Relaxed surfaces of GaLiZn10Ge8Se16S12 (C2)

Miller indices refer to the conventional cell with roughly a = 11.3 Å, b = 11.1 Å, c = 17.8 Å, beta = 99.2°. A slab's termination, or an adsorbate's site, needn't be the most stable one. Unless it was free, the lattice is the bulk crystal's, which may come from another functional.

A (10-1) slab (2 Ga, 16 Ge, 2 Li, 24 S, 32 Se and 20 Zn atoms), relaxed in r2SCAN+rVV10:
96
Lattice="11.1237 0 0 0 19.5464 0 0 0 26.8251" pbc="T T F"
Se 4.49 19.15 7.498
S 9.832 11.052 8.04
Zn 2.99 17.595 8.056
Se 7.175 16.556 8.692
Se 1.441 16.072 8.763
Zn 3.198 1.039 8.912
Se 4.235 3.159 9.047
S 1.378 9.069 9.179
S 6.873 9.095 9.378
Zn 5.771 18.285 9.549
Ge 10.918 10.638 9.739
S 9.638 14.307 9.898
S 4.261 14.065 10.021
Se 9.585 6.541 10.084
Se 4.132 6.89 10.089
Zn 0.267 17.759 10.122
Se 1.251 0.413 10.163
Zn 2.966 4.822 10.219
Se 6.985 0.707 10.26
Ge 8.264 15.926 10.615
Ge 2.912 15.672 10.708
Li 10.891 2.353 10.818
Ge 8.525 8.424 10.762
S 1.194 12.172 10.761
Ge 2.618 8.555 10.903
Ga 5.536 2.459 11.002
Ge 5.952 10.112 11.103
S 6.985 12.08 11.118
Se 6.939 4.355 11.394
Se 4.199 17.526 11.416
Se 1.126 4.276 11.52
S 3.842 10.394 11.502
Ge 11.058 13.781 11.527
S 9.735 10.047 11.613
Se 9.641 17.579 11.691
Ge 5.636 13.735 11.781
Zn 11.026 6.341 12
Zn 5.469 6.181 12.065
Zn 2.699 19.338 12.071
Zn 8.235 0.057 12.229
S 1.395 15.365 12.276
S 6.983 15.391 12.382
Se 6.909 8.215 12.672
Se 4.026 1.729 12.816
Se 1.265 8.203 12.808
Se 9.668 1.872 12.869
Zn 2.565 3.721 13.421
Zn 8.127 3.703 13.404
S 9.798 13.534 13.356
S 4.236 13.436 13.469
Se 4.106 5.551 13.956
Se 9.588 5.694 14.009
Se 6.827 18.766 14.017
Se 1.347 18.754 14.153
S 1.421 11.578 14.443
S 6.957 11.605 14.549
Zn 2.674 7.366 14.596
Zn 5.464 1.082 14.825
Zn 11.031 1.242 14.76
Zn 8.26 7.631 14.754
Ge 0.074 13.234 15.044
Se 4.079 9.391 15.134
S 4.173 16.923 15.212
Se 6.688 3.147 15.305
Ge 5.497 13.189 15.298
S 9.404 16.576 15.323
Se 1.377 3.069 15.431
Se 9.761 9.444 15.409
S 1.423 14.89 15.707
Ge 0.39 16.858 15.722
Ga 11.098 4.964 15.823
Ge 8.18 18.415 15.922
Li 5.329 5.07 16.007
Ge 8.474 11.297 16.117
S 6.756 14.797 16.064
Ge 2.963 18.546 16.064
Ge 2.702 11.043 16.21
Zn 8.528 2.601 16.607
Se 1.423 6.716 16.565
Se 9.694 0.534 16.736
Se 4.023 0.882 16.741
Se 6.813 7.01 16.662
Zn 5.829 9.21 16.703
S 9.823 12.904 16.804
S 4.076 12.662 16.927
Ge 5.356 16.331 17.086
Zn 0.209 8.685 17.276
S 1.311 17.875 17.447
S 6.939 17.9 17.646
Se 9.797 4.264 17.778
Zn 8.76 6.384 17.913
Se 1.614 10.413 18.133
Se 7.003 10.898 18.062
Zn 8.552 9.375 18.769
S 4.271 15.918 18.785
Se 10.052 7.82 19.327

A (11-1) slab (2 Ga, 16 Ge, 2 Li, 24 S, 32 Se and 20 Zn atoms), relaxed in r2SCAN+rVV10 with the first 48 atoms held:
96
Lattice="7.9501 0 0 1.8665 18.5756 0 0 0 30.2125" pbc="T T F"
Ge 1.782 14.714 11.535
Ge 3.806 7.684 11.822
S 3.679 13.614 11.949
S 7.837 13.588 11.88
Se 5.902 6.618 12.139
Se 1.71 6.645 12.217
Zn 7.739 17.81 12.517
Zn 3.673 17.751 12.56
Ge 5.758 10.46 12.986
Se 5.738 16.475 12.981
S 3.806 9.405 13.242
Se 1.696 16.438 13.162
S 7.712 9.473 13.425
Zn 3.806 2.688 13.514
Ga 7.782 2.549 13.561
Se 1.807 1.223 14.012
Se 5.806 1.222 14.008
Ge 3.733 13.217 14.146
S 5.655 12.136 14.446
Zn 1.843 5.83 14.508
Zn 5.711 5.89 14.469
S 1.806 12.181 14.559
Se 3.797 4.547 15.016
Se 7.742 4.508 14.982
Ge 5.673 16.007 15.295
Ge 7.7 8.94 15.593
S 3.791 14.863 15.654
S 7.554 14.88 15.711
Se 1.791 7.808 15.953
Se 5.657 7.825 15.993
Zn 1.738 0.55 16.404
Zn 5.808 0.478 16.404
Ge 1.694 11.735 16.736
Se 9.649 17.643 16.723
Se 5.608 17.786 16.846
S 7.692 10.681 16.989
S 3.645 10.74 17.178
Li 3.723 3.823 17.325
Zn 7.698 3.684 17.372
Se 1.767 2.482 17.814
Se 5.678 2.462 17.751
Ge 7.611 14.484 17.907
S 1.588 13.408 18.203
Zn 5.603 7.128 18.341
Zn 1.734 7.199 18.339
S 5.689 13.445 18.334
Se 3.649 5.8 18.719
Se 7.654 5.79 18.769
S 1.891 10.938 7.815
S 7.996 11.754 8.223
Se 1.986 5.04 8.389
Se 5.957 5.233 8.375
Se 5.831 15.082 8.423
Ge 8.007 6.161 8.614
S 7.808 8.255 9.14
Se 1.89 15.085 9.211
Zn 7.652 16.206 9.235
Zn 4.048 16.244 9.265
Ge 1.862 9.349 9.416
S 3.752 8.207 9.609
Li 3.898 1.321 9.654
Se 7.681 18.446 10.143
Se 3.872 18.454 10.211
Zn 7.879 0.955 10.341
Ge 7.899 11.83 10.506
Zn 5.768 4.631 10.741
Zn 1.983 4.655 10.819
S 5.878 10.928 10.804
Se 3.87 3.225 11.149
Se 7.843 3.23 11.236
S 1.675 10.642 11.192
Ge 9.571 17.267 19.06
Ge 3.671 10.331 19.408
S 7.684 16.155 19.386
S 3.367 15.943 19.463
Se 5.769 9.196 19.661
Se 1.58 9.224 19.785
Zn 1.584 1.786 20.091
Zn 5.768 1.85 20.051
Se 3.655 0.347 20.61
Ge 5.794 12.98 20.555
Se 7.6 0.386 20.682
S 3.674 12.08 20.757
Ga 7.626 4.935 21.106
Zn 3.675 5.062 21.071
Ge 4.493 16.62 21.238
S 7.435 12.039 21.389
Se 1.672 3.65 21.642
Se 5.647 3.652 21.635
Zn 5.568 7.846 21.619
Zn 1.787 7.799 21.679
S 5.699 14.927 21.877
Se 7.635 6.908 22.493
Se 3.699 6.912 22.71
Ge 3.053 0.869 22.972
S 3.678 17.567 23.096

A (110) slab (2 Ga, 16 Ge, 2 Li, 24 S, 32 Se and 20 Zn atoms), relaxed in r2SCAN+rVV10 with the first 40 atoms held:
96
Lattice="7.9501 0 0 2.0344 17.7071 0 0 0 29.3626" pbc="T T F"
S 3.806 5.447 11.503
S 7.712 5.431 11.697
Ge 5.758 6.511 11.72
S 7.837 9.812 12.049
S 3.679 9.807 12.122
Ge 1.782 10.978 12.215
Se 7.713 14.953 12.632
Se 3.801 14.945 12.697
Zn 9.732 16.22 12.808
Li 5.757 16.366 12.825
Se 1.791 2.85 13.278
Se 5.657 2.847 13.321
Ge 7.7 4.027 13.433
S 5.655 7.407 13.754
S 1.806 7.4 13.875
Ge 3.733 8.513 13.942
Se 5.738 11.958 14.273
Se 1.696 11.847 14.421
Zn 3.673 13.292 14.435
Zn 7.739 13.363 14.42
Se 5.683 17.563 14.928
Se 9.688 17.532 14.969
Zn 5.603 1.218 15.15
Zn 1.734 1.283 15.179
S 7.692 5.009 15.438
S 3.645 4.983 15.633
Ge 1.694 6.07 15.656
S 3.791 9.362 16.006
S 7.554 9.353 16.065
Ge 5.673 10.55 16.168
Se 3.673 14.527 16.618
Se 7.672 14.528 16.615
Ga 9.648 15.919 16.774
Zn 5.673 16.065 16.791
Se 5.734 2.499 17.217
Se 1.542 2.491 17.299
Ge 3.638 3.599 17.384
S 1.588 6.961 17.695
S 5.689 6.939 17.829
Ge 7.611 8.061 17.885
S 8.003 6.321 6.801
Se 3.758 0.552 6.852
Se 7.772 0.608 7.094
S 4.11 11.22 7.358
Zn 5.666 1.597 7.694
S 3.717 5.832 7.727
Zn 1.893 1.645 7.753
Ge 1.645 6.606 8.011
S 7.603 10.242 8.21
Ge 5.679 11.276 8.634
Se 3.809 15.317 8.608
Se 7.821 15.304 8.594
Zn 5.813 16.739 8.832
Ga 9.789 16.642 8.852
Se 5.92 3.37 9.28
Se 1.711 3.372 9.417
Ge 3.832 4.461 9.487
S 1.825 7.888 9.788
S 5.901 7.796 9.913
Ge 7.813 8.943 9.996
Se 1.895 12.302 10.279
Zn 7.902 13.806 10.49
Zn 3.787 13.856 10.52
Se 5.814 12.444 10.632
Se 7.723 0.224 11.004
Se 3.785 0.282 10.975
Zn 5.726 1.682 11.122
Zn 1.801 1.599 11.157
Se 1.68 11.523 18.188
Se 5.606 11.487 18.364
Zn 3.658 12.942 18.495
Zn 7.606 12.887 18.461
Se 9.602 17.088 18.894
Zn 5.482 0.867 19.015
Se 5.636 17.096 18.988
Zn 1.7 0.841 19.076
S 3.689 4.513 19.436
Ge 5.615 5.615 19.612
S 7.639 4.62 19.799
S 3.555 8.958 19.86
S 7.682 8.891 19.951
Ge 1.616 10.061 20.057
Zn 9.563 15.057 20.255
Se 7.48 14.059 20.625
Se 3.696 14.082 20.674
Ge 7.472 2.739 20.889
Li 5.605 15.608 20.905
Se 5.513 1.742 21.323
Se 1.563 1.877 21.299
Ge 3.384 7.427 21.429
S 5.412 6.556 21.619
Zn 3.73 12.065 21.993
Zn 7.353 12.066 21.973
Se 1.562 10.938 22.246
S 1.796 6.961 22.588
Se 5.547 11.085 22.979

A (201) slab (2 Ga, 16 Ge, 2 Li, 24 S, 32 Se and 20 Zn atoms), relaxed in r2SCAN+rVV10 with the first 40 atoms held:
96
Lattice="11.1237 0 0 -5.5619 19.5524 0 0 0 26.8212" pbc="T T F"
Se 1.368 1.914 11.464
Se -1.384 15.2 11.513
Se 4.216 15.171 11.511
Se 6.905 1.975 11.553
Ge 0.007 5.671 11.647
Ge 5.557 5.678 11.644
S 1.43 9.317 11.73
S 7.007 9.316 11.726
Zn 8.361 0.078 12.012
Zn 2.76 0.015 12.142
Zn 0.068 13.256 12.149
Zn 5.493 13.246 12.166
S 4.121 4.128 12.367
S 9.697 4.118 12.371
Se 1.383 17.72 12.734
Se -4.218 17.739 12.755
Se 4.216 11.291 12.904
Se -1.368 11.4 12.9
Zn 2.78 15.704 13.346
S 1.308 6.06 13.411
S 6.858 6.06 13.411
Zn -2.782 15.968 13.475
Se 9.756 0.72 13.922
Se 4.216 0.828 13.917
Se 1.344 13.933 14.066
Se 6.944 13.952 14.087
S -1.427 8.001 14.451
S 4.121 7.991 14.454
Zn 2.76 12.105 14.679
Zn -0.069 18.426 14.655
Zn 5.63 18.416 14.672
Zn -2.763 12.041 14.809
S 1.43 2.803 15.092
S 7.007 2.804 15.095
Ge 0.007 6.449 15.174
Ge 5.557 6.442 15.177
Se 6.905 10.145 15.269
Se -1.346 16.501 15.31
Se 4.178 16.472 15.308
Se 1.368 10.206 15.357
Se 6.515 0.442 7.481
Zn 8.06 1.953 8.013
S 1.097 8.446 8.144
Se 3.986 3.057 8.692
Se 9.674 3.385 8.763
Zn 2.209 18.449 8.796
Se 1.154 16.346 8.933
S -1.524 10.411 9.361
S 4.129 10.497 9.365
Zn 5.334 1.303 9.626
Zn -0.339 1.548 9.917
S 6.955 5.323 9.949
Ge 0.085 8.849 9.894
S 1.398 5.24 9.96
Se 4.18 18.969 10.044
Se 1.292 12.614 10.089
Zn 2.412 14.709 10.125
Se -1.498 18.883 10.201
Se 6.99 12.871 10.299
Ge 2.816 3.623 10.581
Ge 5.227 9.137 10.622
S 4.187 7.246 10.746
Ge 8.258 3.732 10.757
Li 5.651 17.037 10.793
S -1.27 7.314 10.948
Ga -0.112 17.075 10.925
Ge -2.8 11.148 10.996
Ge 2.689 10.976 11.079
Ge 8.124 1.01 15.722
Ge 2.869 1.127 15.843
S 4.302 4.795 15.898
Ga 5.455 14.595 15.889
S 9.717 4.852 15.958
Li 0.076 14.629 16.024
Ge -0.438 2.915 16.091
Ge 8.256 8.393 16.07
Ge 2.812 8.483 16.231
Se 1.417 18.774 16.533
Se 4.058 12.793 16.618
Zn -3.145 16.953 16.704
Se -4.229 19.067 16.699
Se -1.389 12.71 16.782
Ge 5.713 3.312 16.933
S 6.992 6.79 16.868
S 1.365 6.86 16.873
Zn -0.327 10.591 16.916
Zn 5.314 10.806 17.186
S 9.627 1.58 17.393
S 4.096 1.765 17.525
Se 6.707 15.326 17.89
Zn -3.365 13.219 18.026
Se -1.442 8.766 18.069
Se 3.984 9.032 18.12
S 6.712 3.784 18.677
Zn 8.046 10.166 18.82
Se 6.488 11.672 19.33
